Relaxed surfaces of MnFe2B3 (Cmcm)

Miller indices refer to the conventional cell with roughly a = 2.9 Å, b = 22.9 Å, c = 2.9 Å. A slab's termination, or an adsorbate's site, needn't be the most stable one. Unless it was free, the lattice is the bulk crystal's, which may come from another functional.

A (010) slab (6 B, 4 Fe and 2 Mn atoms, net moment 12.2 μB), relaxed in r2SCAN with the first 6 atoms held:
12
Lattice="2.9441 0 0 0 2.9273 0 0 0 24.149" pbc="T T F"
Fe 0 2.195 6.054
B 1.472 0.732 6.4
B 1.472 2.195 7.478
Fe 0 0.732 8.145
Fe 1.472 2.195 9.675
B 0 0.732 10.303
B 0 2.195 11.332
Mn 1.472 0.732 11.891
Mn 0 2.195 13.538
B 1.472 0.732 14.122
B 1.472 2.195 15.225
Fe 0 0.732 15.633

A (010) slab with H added as an adsorbate (30 B, 20 Fe, 1 H and 10 Mn atoms, net moment 61.9 μB), relaxed in r2SCAN with the first 30 atoms held:
61
Lattice="2.9441 5.8546 0 -5.8881 2.9273 0 0 0 24.149" pbc="T T F"
Fe 0 0.732 6.002
Fe -2.944 3.659 6.002
Fe 0 3.659 6.002
Fe -2.944 6.586 6.002
Fe 0 6.586 6.002
B -4.416 2.195 6.422
B -1.472 2.195 6.422
B -4.416 5.123 6.422
B -1.472 5.123 6.422
B 1.472 5.123 6.422
B -1.472 0.732 7.52
B -4.416 3.659 7.52
B -1.472 3.659 7.52
B 1.472 3.659 7.52
B -1.472 6.586 7.52
Mn -2.944 2.195 8.107
Mn 0 2.195 8.107
Mn -2.944 5.123 8.107
Mn 0 5.123 8.107
Mn -2.944 8.05 8.107
Mn -1.472 0.732 9.747
Mn -4.416 3.659 9.747
Mn -1.472 3.659 9.747
Mn 1.472 3.659 9.747
Mn -1.472 6.586 9.747
B -2.944 2.195 10.328
B 0 2.195 10.328
B -2.944 5.123 10.328
B 0 5.123 10.328
B -2.944 8.05 10.328
B 0.001 0.732 11.333
B -2.944 3.66 11.332
B 0 3.659 11.332
B -2.944 6.586 11.332
B -0.001 6.586 11.333
Fe -4.416 2.195 11.991
Fe -1.474 2.194 11.991
Fe -4.417 5.123 11.989
Fe -1.472 5.123 11.989
Fe 1.474 5.125 11.991
Fe 0.001 0.741 13.514
Fe -2.952 3.657 13.501
Fe 0 3.659 13.503
Fe -2.936 6.589 13.501
Fe -0.001 6.577 13.514
B -4.416 2.195 14.181
B -1.465 2.191 14.193
B -4.425 5.12 14.189
B -1.463 5.126 14.189
B 1.465 5.127 14.193
B -1.472 0.732 15.242
B -4.423 3.664 15.249
B -1.498 3.659 15.19
B 1.498 3.659 15.19
B -1.466 6.581 15.249
Fe -2.951 2.197 15.616
Fe -2.944 5.123 15.613
Fe -2.937 8.049 15.616
Fe -0.002 2.223 15.68
Fe 0.002 5.095 15.68
H 0 3.659 16.607

A (010) slab with H added as an adsorbate (30 B, 20 Fe, 1 H and 10 Mn atoms, net moment 62 μB), relaxed in r2SCAN with the first 30 atoms held:
61
Lattice="2.9441 5.8546 0 -5.8881 2.9273 0 0 0 24.149" pbc="T T F"
Fe 0 0.732 6.002
Fe -2.944 3.659 6.002
Fe 0 3.659 6.002
Fe -2.944 6.586 6.002
Fe 0 6.586 6.002
B -4.416 2.195 6.422
B -1.472 2.195 6.422
B -4.416 5.123 6.422
B -1.472 5.123 6.422
B 1.472 5.123 6.422
B -1.472 0.732 7.52
B -4.416 3.659 7.52
B -1.472 3.659 7.52
B 1.472 3.659 7.52
B -1.472 6.586 7.52
Mn -2.944 2.195 8.107
Mn 0 2.195 8.107
Mn -2.944 5.123 8.107
Mn 0 5.123 8.107
Mn -2.944 8.05 8.107
Mn -1.472 0.732 9.747
Mn -4.416 3.659 9.747
Mn -1.472 3.659 9.747
Mn 1.472 3.659 9.747
Mn -1.472 6.586 9.747
B -2.944 2.195 10.328
B 0 2.195 10.328
B -2.944 5.123 10.328
B 0 5.123 10.328
B -2.944 8.05 10.328
B -0.001 0.731 11.335
B -2.944 3.658 11.332
B 0 3.659 11.331
B -2.944 6.587 11.333
B 0.001 6.587 11.336
Fe -4.417 2.195 11.991
Fe -1.471 2.196 11.983
Fe -4.417 5.123 11.987
Fe -1.472 5.123 11.987
Fe 1.472 5.123 11.994
Fe 0.004 0.732 13.518
Fe -2.95 3.658 13.507
Fe 0.002 3.655 13.504
Fe -2.945 6.587 13.503
Fe 0 6.588 13.518
B -1.472 2.207 14.143
B -4.411 2.194 14.181
B -4.421 5.123 14.18
B -1.476 5.132 14.166
B 1.473 5.117 14.204
B -1.473 0.74 15.213
B -4.417 3.663 15.247
B -1.478 3.673 15.203
B -1.467 6.585 15.247
B 1.47 3.655 15.254
Fe -2.945 2.213 15.642
Fe -0.002 2.213 15.645
Fe -2.945 5.128 15.603
Fe -0.02 5.101 15.613
Fe -2.924 8.028 15.617
H -1.493 1.354 16.423

A (010) slab with H added as an adsorbate (30 B, 20 Fe, 1 H and 10 Mn atoms, net moment 61.2 μB), relaxed in r2SCAN with the first 30 atoms held:
61
Lattice="2.9441 5.8546 0 -5.8881 2.9273 0 0 0 24.149" pbc="T T F"
Fe -2.944 2.195 6.054
Fe 0 2.195 6.054
Fe -2.944 5.123 6.054
Fe 0 5.123 6.054
Fe -2.944 8.05 6.054
B -1.472 0.732 6.4
B -4.416 3.659 6.4
B -1.472 3.659 6.4
B 1.472 3.659 6.4
B -1.472 6.586 6.4
B -4.416 2.195 7.478
B -1.472 2.195 7.478
B -4.416 5.123 7.478
B -1.472 5.123 7.478
B 1.472 5.123 7.478
Fe 0 0.732 8.145
Fe -2.944 3.659 8.145
Fe 0 3.659 8.145
Fe -2.944 6.586 8.145
Fe 0 6.586 8.145
Fe -4.416 2.195 9.675
Fe -1.472 2.195 9.675
Fe -4.416 5.123 9.675
Fe -1.472 5.123 9.675
Fe 1.472 5.123 9.675
B 0 0.732 10.303
B -2.944 3.659 10.303
B 0 3.659 10.303
B -2.944 6.586 10.303
B 0 6.586 10.303
B -2.944 2.195 11.328
B 0 2.196 11.328
B -2.945 5.123 11.33
B 0 5.123 11.33
B -2.944 8.05 11.328
Mn -1.474 0.733 11.892
Mn -4.414 3.658 11.892
Mn -1.471 3.662 11.896
Mn 1.472 3.659 11.894
Mn -1.473 6.584 11.896
Mn -2.944 2.195 13.528
Mn 0.013 2.195 13.524
Mn -2.942 5.117 13.544
Mn -0.002 5.128 13.544
Mn -2.957 8.05 13.524
B -1.477 0.734 14.133
B -4.411 3.657 14.133
B -1.475 3.658 14.139
B 1.472 3.659 14.12
B -1.469 6.588 14.139
B -1.443 2.196 15.171
B -4.409 5.116 15.234
B -1.472 5.123 15.235
B 1.465 5.129 15.234
B -1.501 8.05 15.171
Fe 0 0.732 15.635
Fe 0.014 3.66 15.629
Fe -2.958 6.585 15.629
Fe -2.942 3.63 15.704
Fe -0.002 6.615 15.704
H -2.944 2.195 16.645
